Relaxed structures: Fm-3m BaO(100) on I4/mmm Sr2ZnN2(110)

7 cells of BaO(100) on 3 of Sr2ZnN2(110), with [001] along [1-10]; the film is strained by −0.7% and −1.5% in the plane and +1.0% along its normal. The learned potential PET-MAD placed the film on the substrate, for up to three pairs of terminations. DFT then relaxed up to 6 Å on each side of the interface, with the rest of the substrate held and the rest of the film rigid, and the same atoms of each slab alone.

The interface (49 Ba, 54 N, 49 O, 54 Sr and 27 Zn atoms), relaxed in r2SCAN+rVV10:
233
Lattice="5.4323 0 0 -2.7161 19.1757 0 0 0 56" pbc="T T F"
Zn 2.713 6.39 7.39
Zn -0.004 12.782 7.39
Zn 2.713 19.174 7.39
N -0.002 1.817 7.501
Sr 2.716 2.091 7.451
Sr 0.002 4.302 7.45
N 2.705 4.569 7.501
N 2.714 8.209 7.501
Sr 0 8.483 7.451
Sr 2.718 10.694 7.45
N -0.011 10.961 7.501
N -0.002 14.601 7.501
Sr 2.716 14.875 7.451
Sr 0.002 17.085 7.45
N 2.705 17.353 7.501
Zn 2.715 0 10.092
N 2.714 1.82 10.094
Sr -0.001 2.016 10.133
Sr 2.715 4.378 10.133
N -0.006 4.57 10.095
Zn -0.001 6.392 10.092
N -0.002 8.212 10.094
Sr 2.716 8.408 10.133
Sr -0.001 10.77 10.133
N 2.711 10.962 10.095
Zn 2.715 12.784 10.092
N 2.714 14.604 10.094
Sr -0.001 14.8 10.133
Sr 2.715 17.162 10.133
N -0.006 17.354 10.095
Zn 0 0 12.827
N 0 1.826 12.827
Sr 2.716 2.022 12.827
Sr 0 4.37 12.827
N 2.716 4.566 12.827
Zn 2.716 6.392 12.827
N 2.716 8.218 12.827
Sr 0 8.414 12.827
Sr 2.716 10.761 12.827
N 0 10.957 12.827
Zn 0 12.784 12.827
N 0 14.61 12.827
Sr 2.716 14.806 12.827
Sr 0 17.153 12.827
N 2.716 17.349 12.827
Zn 2.716 0 15.543
N 2.716 1.826 15.543
Sr 0 2.022 15.543
Sr 2.716 4.37 15.543
N 0 4.566 15.543
Zn 0 6.392 15.543
N 0 8.218 15.543
Sr 2.716 8.414 15.543
Sr 0 10.761 15.543
N 2.716 10.957 15.543
Zn 2.716 12.784 15.543
N 2.716 14.61 15.543
Sr 0 14.806 15.543
Sr 2.716 17.153 15.543
N 0 17.349 15.543
Zn 0 0 18.259
N 0 1.826 18.259
Sr 2.716 2.022 18.259
Sr 0 4.37 18.259
N 2.716 4.566 18.259
Zn 2.716 6.392 18.259
N 2.716 8.218 18.259
Sr 0 8.414 18.259
Sr 2.716 10.761 18.259
N 0 10.957 18.259
Zn 0 12.784 18.259
N 0 14.61 18.259
Sr 2.716 14.806 18.259
Sr 0 17.153 18.259
N 2.716 17.349 18.259
Zn 2.716 0 20.975
N 2.716 1.826 20.975
Sr 0 2.022 20.975
Sr 2.716 4.37 20.975
N 0 4.566 20.975
Zn 0 6.392 20.975
N 0 8.218 20.975
Sr 2.716 8.414 20.975
Sr 0 10.761 20.975
N 2.716 10.957 20.975
Zn 2.716 12.784 20.975
N 2.716 14.61 20.975
Sr 0 14.806 20.975
Sr 2.716 17.153 20.975
N 0 17.349 20.975
Zn 0 0 23.692
N 0 1.826 23.692
Sr 2.716 2.022 23.692
Sr 0 4.37 23.692
N 2.716 4.566 23.692
Zn 2.716 6.392 23.692
N 2.716 8.218 23.692
Sr 0 8.414 23.692
Sr 2.716 10.761 23.692
N 0 10.957 23.692
Zn 0 12.784 23.692
N 0 14.61 23.692
Sr 2.716 14.806 23.692
Sr 0 17.153 23.692
N 2.716 17.349 23.692
N 2.85 1.812 26.411
Sr 0.105 2.024 26.367
Sr 0.104 10.76 26.366
N 2.849 10.972 26.411
Zn 2.648 12.787 26.409
N 2.439 14.596 26.393
Sr -0.231 14.826 26.355
Sr 2.485 17.133 26.355
N -0.277 17.364 26.393
Zn -0.067 19.173 26.408
Sr 2.856 4.376 26.453
N 0.15 4.565 26.461
Zn 0.143 6.392 26.495
N 0.149 8.219 26.461
Sr 2.855 8.409 26.454
Zn -0.187 12.881 28.931
Zn 2.532 19.083 28.932
N 0.278 1.662 28.988
N 0.276 11.126 28.987
N -0.57 14.645 29.008
N 2.147 17.32 29.007
Sr 2.963 1.933 29.09
Sr 2.961 10.852 29.088
Sr 2.177 14.854 29.088
Sr -0.535 17.109 29.079
Sr 0.327 4.161 29.19
N 3.006 4.541 29.166
Zn 3.053 6.394 29.245
N 3.004 8.246 29.166
Sr 0.326 8.627 29.192
O 3.361 1.113 31.692
O 3.361 11.676 31.699
Ba 0.774 1.041 31.834
Ba 0.773 11.753 31.832
O 0.678 3.742 31.864
O 0.675 9.051 31.861
Ba -1.441 14.584 31.935
O 1.399 14.765 31.949
Ba 1.273 17.394 31.933
Ba 3.452 3.834 31.968
Ba 3.45 8.959 31.969
O -1.32 17.209 31.961
Ba 0.872 6.397 32.095
O 3.703 6.395 32.323
Ba 3.592 0.924 34.637
O 0.855 0.952 34.626
O 0.854 11.848 34.624
Ba 3.591 11.874 34.633
Ba 1.055 14.624 34.65
Ba 0.85 3.636 34.713
O 0.916 6.4 34.669
Ba 0.85 9.163 34.714
O -1.641 14.589 34.684
Ba -1.661 17.351 34.653
O 1.076 17.384 34.684
O 3.554 3.62 34.759
Ba 3.609 6.398 34.833
O 3.555 9.175 34.758
Ba 0.923 0.92 37.479
O 3.639 0.92 37.479
O 0.923 3.659 37.479
Ba 3.64 3.659 37.479
Ba 0.923 6.399 37.479
O 3.639 6.399 37.479
O 0.923 9.138 37.479
Ba 3.639 9.138 37.479
Ba 0.923 11.878 37.479
O 3.64 11.878 37.479
Ba -1.793 14.617 37.479
O 0.923 14.617 37.479
O -1.793 17.356 37.479
Ba 0.923 17.356 37.479
O 0.923 0.92 40.265
Ba 3.639 0.92 40.265
Ba 0.923 3.659 40.265
O 3.64 3.659 40.265
O 0.923 6.399 40.265
Ba 3.639 6.399 40.265
Ba 0.923 9.138 40.265
O 3.639 9.138 40.265
O 0.923 11.878 40.265
Ba 3.64 11.878 40.265
O -1.793 14.617 40.265
Ba 0.923 14.617 40.265
Ba -1.793 17.356 40.265
O 0.923 17.356 40.265
Ba 0.923 0.92 43.051
O 3.639 0.92 43.051
O 0.923 3.659 43.051
Ba 3.64 3.659 43.051
Ba 0.923 6.399 43.051
O 3.639 6.399 43.051
O 0.923 9.138 43.051
Ba 3.639 9.138 43.051
Ba 0.923 11.878 43.051
O 3.64 11.878 43.051
Ba -1.793 14.617 43.051
O 0.923 14.617 43.051
O -1.793 17.356 43.051
Ba 0.923 17.356 43.051
O 0.916 0.919 45.911
Ba 3.641 0.923 45.85
Ba 0.925 3.662 45.85
O 3.632 3.659 45.911
O 0.916 6.398 45.911
Ba 3.641 6.402 45.85
Ba 0.925 9.141 45.85
O 3.632 9.138 45.911
O 0.916 11.877 45.911
Ba 3.641 11.88 45.85
O -1.8 14.616 45.911
Ba 0.925 14.62 45.85
Ba -1.791 17.359 45.85
O 0.916 17.356 45.911
O 3.637 0.907 48.458
O 0.921 3.647 48.458
O 3.637 6.386 48.458
O 0.921 9.125 48.458
O 3.637 11.865 48.458
O 0.921 14.604 48.458
O -1.795 17.343 48.458
Ba 0.923 0.917 48.608
Ba 3.639 3.657 48.608
Ba 0.923 6.396 48.608
Ba 3.639 9.136 48.608
Ba 0.923 11.875 48.608
Ba -1.793 14.614 48.608
Ba 0.923 17.354 48.608

The strained slab of Fm-3m BaO(100) alone (49 Ba and 49 O atoms), relaxed in r2SCAN+rVV10:
98
Lattice="5.4323 0 0 -2.7161 19.1757 0 0 0 30.24" pbc="T T F"
Ba 0.926 0.924 6.788
Ba 3.642 3.664 6.788
Ba 0.926 6.403 6.789
Ba 3.642 9.142 6.789
Ba 0.926 11.882 6.788
Ba -1.79 14.621 6.788
Ba 0.925 17.361 6.788
O 3.643 0.912 6.934
O 0.927 3.65 6.935
O 3.643 6.39 6.935
O 0.926 9.131 6.935
O 3.642 11.869 6.935
O 0.926 14.609 6.935
O -1.79 17.348 6.935
O 0.926 0.923 9.455
Ba 3.642 0.923 9.542
Ba 0.926 3.662 9.542
O 3.642 3.662 9.455
O 0.926 6.401 9.452
Ba 3.643 6.402 9.542
Ba 0.926 9.142 9.542
O 3.641 9.14 9.455
O 0.926 11.88 9.456
Ba 3.642 11.882 9.543
O -1.791 14.62 9.455
Ba 0.926 14.621 9.542
Ba -1.79 17.36 9.542
O 0.925 17.359 9.455
Ba 0.928 0.924 12.34
O 3.644 0.924 12.34
O 0.928 3.663 12.34
Ba 3.644 3.663 12.34
Ba 0.928 6.403 12.34
O 3.644 6.403 12.34
O 0.928 9.142 12.34
Ba 3.644 9.142 12.34
Ba 0.928 11.882 12.34
O 3.644 11.882 12.34
Ba -1.788 14.621 12.34
O 0.928 14.621 12.34
O -1.788 17.36 12.34
Ba 0.928 17.36 12.34
O 0.928 0.924 15.126
Ba 3.644 0.924 15.126
Ba 0.928 3.663 15.126
O 3.644 3.663 15.126
O 0.928 6.403 15.126
Ba 3.644 6.403 15.126
Ba 0.928 9.142 15.126
O 3.644 9.142 15.126
O 0.928 11.882 15.126
Ba 3.644 11.882 15.126
O -1.788 14.621 15.126
Ba 0.928 14.621 15.126
Ba -1.788 17.36 15.126
O 0.928 17.36 15.126
Ba 0.928 0.924 17.912
O 3.644 0.924 17.912
O 0.928 3.663 17.912
Ba 3.644 3.663 17.912
Ba 0.928 6.403 17.912
O 3.644 6.403 17.912
O 0.928 9.142 17.912
Ba 3.644 9.142 17.912
Ba 0.928 11.882 17.912
O 3.644 11.882 17.912
Ba -1.788 14.621 17.912
O 0.928 14.621 17.912
O -1.788 17.36 17.912
Ba 0.928 17.36 17.912
Ba 3.646 0.927 20.711
Ba 0.929 3.666 20.711
Ba 3.646 6.405 20.711
Ba 0.929 9.145 20.711
Ba 3.646 11.884 20.711
Ba 0.93 14.624 20.711
Ba -1.787 17.363 20.711
O 0.921 0.923 20.772
O 3.637 3.663 20.772
O 0.921 6.402 20.772
O 3.637 9.142 20.772
O 0.921 11.881 20.772
O -1.795 14.62 20.772
O 0.921 17.36 20.772
O 3.642 0.911 23.318
O 0.926 3.65 23.318
O 3.642 6.39 23.318
O 0.926 9.129 23.318
O 3.642 11.868 23.318
O 0.926 14.608 23.318
O -1.79 17.347 23.318
Ba 0.928 0.921 23.469
Ba 3.644 3.661 23.469
Ba 0.928 6.4 23.469
Ba 3.644 9.139 23.469
Ba 0.928 11.879 23.469
Ba -1.788 14.618 23.469
Ba 0.928 17.358 23.469
